Relaxed crystal structures

NdCo9Ga4 (I4/mcm), relaxed in r2SCAN:
{"group": "I4/mcm", "cell": {"a": 8.034, "c": 11.595}, "sites": [["Nd", "4a", 0, 0, 0.25], ["Co", "4d", 0, 0.5, 0], ["Co", "16k", 0.0583, 0.1972, 0], ["Co", "16l", 0.1104, 0.6104, 0.3266], ["Ga", "16l", 0.183, 0.683, 0.1274]]}

YCo6Ga6 (Immm), relaxed in r2SCAN:
{"group": "Immm", "cell": {"a": 4.959, "b": 8.444, "c": 8.539}, "sites": [["Y", "2a", 0, 0, 0], ["Co", "4h", 0, 0.261, 0.5], ["Co", "8k", 0.25, 0.25, 0.25], ["Ga", "4g", 0, 0.3442, 0], ["Ga", "4i", 0, 0, 0.3476], ["Ga", "4j", 0.5, 0, 0.1938]]}
